Relaxed surfaces of SiCl16Li12 (I-43m)

Miller indices refer to the conventional cell with roughly a = 10.2 Å. A slab's termination, or an adsorbate's site, needn't be the most stable one. Unless it was free, the lattice is the bulk crystal's, which may come from another functional.

A (100) slab (32 Cl, 24 Li and 2 Si atoms), relaxed in r2SCAN:
58
Lattice="10.2972 0 0 0 10.2972 0 0 0 21.8235" pbc="T T F"
Cl 6.67 3.627 6.848
Cl 3.627 6.67 6.848
Cl 9.15 1.147 7.066
Cl 3.865 1.185 7.103
Li 3.539 3.539 7.147
Cl 1.185 3.865 7.103
Cl 9.112 6.432 7.103
Li 6.759 6.759 7.147
Cl 6.432 9.112 7.103
Cl 1.147 9.15 7.066
Li 6.198 1.26 7.315
Li 9.037 4.099 7.315
Li 1.26 6.198 7.315
Li 4.099 9.037 7.315
Si 0 0 8.268
Li 6.419 3.878 9.207
Li 3.878 6.419 9.207
Cl 3.881 3.881 9.442
Cl 6.416 6.416 9.442
Cl 1.146 1.146 9.485
Cl 9.151 9.151 9.485
Li 4.074 1.326 9.623
Li 1.326 4.074 9.623
Li 8.971 6.223 9.623
Li 6.223 8.971 9.623
Cl 6.43 1.366 9.719
Cl 8.932 3.867 9.719
Cl 1.366 6.43 9.719
Cl 3.867 8.932 9.719
Cl 3.783 1.281 12.104
Cl 1.281 3.783 12.104
Cl 9.016 6.514 12.104
Cl 6.514 9.016 12.104
Li 6.475 1.074 12.201
Li 9.223 3.822 12.201
Li 1.074 6.475 12.201
Li 3.822 9.223 12.201
Cl 6.295 4.003 12.339
Cl 4.003 6.295 12.339
Cl 9.03 1.268 12.381
Cl 1.268 9.03 12.381
Li 1.271 1.271 12.616
Li 9.026 9.026 12.616
Si 5.149 5.149 13.556
Li 3.889 1.05 14.509
Li 1.05 3.889 14.509
Li 9.247 6.409 14.509
Li 6.409 9.247 14.509
Cl 6.334 1.283 14.72
Li 8.687 1.61 14.676
Cl 9.014 3.963 14.72
Cl 1.283 6.334 14.72
Li 1.61 8.687 14.676
Cl 3.963 9.014 14.72
Cl 4.002 4.002 14.758
Cl 6.296 6.296 14.758
Cl 1.522 1.522 14.976
Cl 8.775 8.775 14.976
